Relaxed point defects in InGa4Sb5 (R3m)

Each is one defect in a periodic cell, named by the atoms that it adds and removes. Nearby atoms may have rearranged, and its site needn't be the most stable one. Unless it was free, the lattice is the bulk crystal's, which may come from another functional.

Ga in place of one Sb atom (Ga65In16Sb79, charge -2), relaxed in r2SCAN+rVV10:
160
Lattice="-17.491 0 0 -8.7455 -15.1477 0 -8.7455 5.0492 17.9073" pbc="T T T"
In -13.096 -7.562 0.004
In -4.393 -7.563 0.004
In -8.746 -0.024 0.005
Sb -24.053 -11.363 2.807
Sb -19.679 -11.362 2.81
Sb -15.306 -11.363 2.81
Sb -10.932 -11.363 2.809
Sb -21.864 -7.576 2.82
Sb -17.492 -7.575 2.812
Sb -13.121 -7.576 2.819
Sb -8.748 -7.576 2.804
Sb -19.678 -3.787 2.809
Sb -15.306 -3.785 2.809
Sb -10.934 -3.789 2.8
Sb -6.561 -3.788 2.805
Sb -17.493 -0.001 2.809
Sb -13.122 -0.002 2.808
Sb -8.748 0.001 2.82
Sb -4.374 -0.002 2.81
Ga -26.238 -12.623 3.679
Ga -21.865 -12.623 3.672
Ga -17.492 -12.622 3.677
Ga -13.12 -12.623 3.674
Ga -24.055 -8.836 3.673
Ga -19.678 -8.836 3.679
Ga -15.306 -8.837 3.678
Ga -10.931 -8.835 3.676
Ga -21.867 -5.047 3.674
Ga -17.491 -5.05 3.673
Ga -13.117 -5.047 3.674
Ga -8.748 -5.05 3.67
Ga -19.679 -1.262 3.678
Ga -15.307 -1.261 3.68
Ga -10.935 -1.267 3.673
Ga -6.561 -1.265 3.676
Sb -26.238 -12.627 6.325
Sb -21.865 -12.623 6.316
Sb -17.494 -12.623 6.323
Sb -13.12 -12.624 6.318
Sb -24.054 -8.837 6.323
Sb -19.679 -8.835 6.324
Sb -15.306 -8.835 6.324
Sb -10.933 -8.838 6.324
Sb -21.866 -5.046 6.322
Sb -17.493 -5.049 6.317
Sb -13.121 -5.047 6.323
Sb -8.748 -5.05 6.319
Sb -19.678 -1.261 6.323
Sb -15.311 -1.259 6.324
Sb -10.939 -1.263 6.322
Sb -6.562 -1.262 6.323
Ga -26.239 -10.101 7.189
Ga -21.864 -10.1 7.183
Ga -17.493 -10.097 7.183
Ga -13.12 -10.101 7.184
Ga -24.053 -6.31 7.181
Ga -19.677 -6.309 7.183
Ga -15.309 -6.31 7.187
Ga -10.934 -6.31 7.18
Ga -21.864 -2.52 7.188
Ga -17.493 -2.53 7.196
Ga -13.126 -2.522 7.192
Ga -8.75 -2.524 7.18
Ga -19.684 1.266 7.198
Ga -15.3 1.266 7.2
Ga -10.936 1.264 7.184
Ga -6.56 1.265 7.182
Sb -26.235 -10.117 9.833
Sb -21.868 -10.107 9.826
Sb -17.49 -10.1 9.826
Sb -13.108 -10.107 9.828
Sb -24.05 -6.315 9.826
Sb -19.676 -6.306 9.827
Sb -15.303 -6.304 9.83
Sb -10.931 -6.316 9.826
Sb -21.856 -2.521 9.831
Sb -17.494 -2.487 9.829
Sb -13.131 -2.522 9.836
Sb -8.747 -2.528 9.825
Sb -19.64 1.235 9.83
Sb -15.337 1.238 9.833
Sb -10.939 1.255 9.827
Sb -6.551 1.257 9.825
Ga -28.426 -11.392 10.699
Ga -24.043 -11.389 10.698
Ga -19.675 -11.365 10.681
Ga -15.302 -11.362 10.679
Ga -26.235 -7.588 10.68
Ga -21.859 -7.579 10.678
Ga -17.488 -7.574 10.682
Ga -13.123 -7.58 10.681
Ga -24.042 -3.785 10.679
Ga -19.656 -3.779 10.696
Ga -15.333 -3.779 10.702
Ga -10.941 -3.786 10.68
Ga -21.845 0.016 10.696
Ga -13.137 0.015 10.702
Ga -8.745 0.004 10.678
Ga -17.487 -0.006 10.895
Sb -19.676 -11.368 13.329
Sb -15.29 -11.37 13.327
Sb -26.236 -7.584 13.329
Sb -21.863 -7.579 13.325
Sb -17.485 -7.57 13.33
Sb -13.113 -7.576 13.327
Sb -24.049 -3.789 13.327
Sb -10.942 -3.789 13.329
Sb -19.684 -3.749 13.342
Sb -15.309 -3.738 13.347
Sb -21.832 -0.031 13.342
Ga -17.501 -0.002 13.319
Sb -13.152 -0.026 13.347
Sb -8.746 -0.007 13.324
Sb -19.631 3.758 13.345
Sb -15.335 3.761 13.344
Ga -19.495 -1.161 14.088
Ga -15.494 -1.147 14.096
Ga -17.479 2.303 14.097
Ga -28.428 -8.866 14.165
Ga -24.043 -8.862 14.167
Ga -19.672 -8.84 14.173
Ga -15.301 -8.842 14.173
Ga -26.24 -5.052 14.169
Ga -21.845 -5.048 14.165
Ga -17.493 -5.03 14.159
Ga -13.15 -5.044 14.163
Ga -24.036 -1.249 14.167
Ga -10.947 -1.25 14.168
Ga -21.837 2.509 14.158
Ga -13.129 2.512 14.162
Ga -8.737 2.522 14.172
Sb -32.792 -8.836 16.815
Sb -28.415 -8.838 16.812
Sb -24.055 -8.839 16.813
Sb -19.678 -8.836 16.816
Sb -26.237 -5.05 16.811
Sb -30.61 -5.042 16.811
Sb -21.866 -5.043 16.811
Sb -17.493 -5.033 16.81
Sb -28.426 -1.267 16.814
Sb -24.044 -1.266 16.813
Sb -19.686 -1.27 16.759
Sb -15.294 -1.268 16.765
Sb -26.233 2.521 16.815
Sb -21.845 2.516 16.808
Sb -17.485 2.537 16.764
Sb -13.129 2.517 16.811
In -28.43 -6.313 17.902
In -24.049 -6.314 17.903
In -19.674 -6.304 17.899
In -15.312 -6.304 17.897
In -26.236 -2.523 17.903
In -17.492 -2.489 17.889
In -19.643 1.242 17.885
In -15.333 1.243 17.891
In -24.037 1.265 17.899
In -10.939 1.263 17.899
In -21.859 5.04 17.898
In -13.122 5.04 17.901
In -8.745 5.048 17.903

In in place of one Sb atom (Ga64In17Sb79, charge -2), relaxed in r2SCAN+rVV10:
160
Lattice="-17.491 0 0 -8.7455 -15.1477 0 -8.7455 5.0492 17.9073" pbc="T T T"
In -21.866 -7.574 0.032
In -13.114 -7.571 0.031
In -8.748 0.003 0.035
Sb -24.053 -11.363 2.805
Sb -19.676 -11.357 2.806
Sb -15.314 -11.36 2.807
Sb -10.934 -11.364 2.806
Sb -21.856 -7.581 2.84
Sb -17.494 -7.582 2.808
Sb -13.13 -7.582 2.839
Sb -8.749 -7.576 2.804
Sb -19.677 -3.788 2.806
Sb -15.304 -3.786 2.806
Sb -10.934 -3.789 2.801
Sb -6.56 -3.789 2.805
Sb -17.494 -0.002 2.806
Sb -13.122 -0.002 2.805
Sb -8.748 0.012 2.842
Sb -4.375 -0.003 2.806
Ga -26.238 -12.623 3.674
Ga -21.86 -12.621 3.66
Ga -17.495 -12.614 3.69
Ga -13.127 -12.622 3.661
Ga -24.055 -8.838 3.675
Ga -19.673 -8.839 3.692
Ga -15.314 -8.841 3.691
Ga -10.931 -8.838 3.678
Ga -17.489 -5.056 3.66
Ga -8.747 -5.05 3.67
Ga -21.866 -5.047 3.675
Ga -13.118 -5.048 3.675
Ga -19.68 -1.263 3.674
Ga -15.307 -1.262 3.677
Ga -10.937 -1.266 3.674
Ga -6.56 -1.266 3.677
Sb -26.239 -12.627 6.32
Sb -21.858 -12.619 6.3
Sb -17.496 -12.618 6.334
Sb -13.131 -12.621 6.3
Sb -24.055 -8.838 6.324
Sb -19.677 -8.837 6.334
Sb -15.309 -8.839 6.335
Sb -10.933 -8.838 6.325
Sb -17.493 -5.061 6.3
Sb -8.749 -5.05 6.319
Sb -21.867 -5.046 6.324
Sb -13.123 -5.048 6.324
Sb -19.679 -1.259 6.319
Sb -15.314 -1.26 6.321
Sb -10.941 -1.264 6.323
Sb -6.562 -1.264 6.324
Ga -26.239 -10.103 7.187
Ga -21.865 -10.102 7.182
Ga -17.494 -10.096 7.197
Ga -13.119 -10.104 7.183
Ga -24.053 -6.31 7.182
Ga -19.677 -6.308 7.182
Ga -15.311 -6.311 7.187
Ga -10.935 -6.311 7.181
Ga -21.864 -2.519 7.187
Ga -17.496 -2.545 7.174
Ga -13.128 -2.523 7.189
Ga -8.752 -2.525 7.18
Ga -19.698 1.274 7.178
Ga -15.29 1.273 7.178
Ga -10.938 1.263 7.182
Ga -6.561 1.265 7.181
Sb -26.233 -10.113 9.831
Sb -21.868 -10.109 9.826
Sb -17.491 -10.101 9.836
Sb -13.107 -10.109 9.826
Sb -24.05 -6.313 9.827
Sb -19.678 -6.305 9.826
Sb -15.307 -6.304 9.83
Sb -10.932 -6.317 9.827
Sb -21.86 -2.52 9.83
Sb -17.499 -2.503 9.799
Sb -13.133 -2.526 9.833
Sb -8.749 -2.528 9.825
Sb -19.658 1.247 9.803
Sb -15.324 1.245 9.803
Sb -10.942 1.253 9.825
Sb -6.552 1.258 9.824
Ga -28.42 -11.388 10.696
Ga -24.045 -11.39 10.695
Ga -19.677 -11.368 10.684
Ga -15.301 -11.363 10.682
Ga -26.235 -7.586 10.68
Ga -21.86 -7.58 10.676
Ga -17.492 -7.572 10.684
Ga -13.126 -7.58 10.678
Ga -24.046 -3.784 10.68
Ga -19.662 -3.777 10.693
Ga -15.336 -3.777 10.697
Ga -10.943 -3.787 10.68
Ga -21.846 0.013 10.693
Ga -13.139 0.007 10.697
Ga -8.747 0.004 10.676
Ga -17.491 -0.004 10.774
Sb -28.386 -11.361 13.344
Sb -24.061 -11.356 13.342
Sb -19.678 -11.371 13.331
Sb -15.287 -11.37 13.329
Sb -26.237 -7.584 13.328
Sb -21.862 -7.582 13.322
Sb -17.489 -7.571 13.331
Sb -13.119 -7.577 13.324
Sb -24.05 -3.789 13.328
Sb -19.704 -3.781 13.34
Sb -15.297 -3.773 13.344
Sb -10.943 -3.792 13.327
Sb -21.868 -0.029 13.34
In -17.499 -0.005 13.339
Sb -13.116 -0.033 13.344
Sb -8.745 -0.003 13.321
Ga -19.609 -1.227 14.134
Ga -15.381 -1.219 14.144
Ga -17.472 2.433 14.149
Ga -28.438 -8.848 14.164
Ga -24.036 -8.846 14.166
Ga -19.675 -8.843 14.173
Ga -15.303 -8.842 14.172
Ga -26.242 -5.052 14.162
Ga -21.858 -5.066 14.166
Ga -13.142 -5.061 14.162
Ga -17.499 -5.034 14.163
Ga -10.926 -1.256 14.168
Ga -24.056 -1.25 14.167
Ga -21.832 2.512 14.162
Ga -13.129 2.504 14.164
Ga -8.737 2.524 14.172
Sb -32.794 -8.835 16.814
Sb -28.414 -8.834 16.811
Sb -24.057 -8.838 16.812
Sb -19.681 -8.838 16.815
Sb -30.613 -5.041 16.809
Sb -26.24 -5.05 16.803
Sb -21.873 -5.041 16.812
Sb -17.5 -5.038 16.81
Sb -28.425 -1.272 16.814
Sb -24.043 -1.267 16.812
Sb -19.708 -1.279 16.794
Sb -15.276 -1.284 16.802
Sb -26.233 2.521 16.814
Sb -21.849 2.521 16.808
Sb -13.127 2.512 16.811
Sb -17.487 2.566 16.806
In -28.431 -6.309 17.899
In -24.056 -6.314 17.901
In -19.685 -6.306 17.897
In -15.314 -6.303 17.896
In -26.233 -2.525 17.9
In -17.496 -2.496 17.888
In -19.649 1.247 17.884
In -15.332 1.243 17.889
In -24.039 1.263 17.897
In -10.937 1.258 17.898
In -21.859 5.046 17.896
In -13.126 5.037 17.896
In -8.746 5.048 17.901
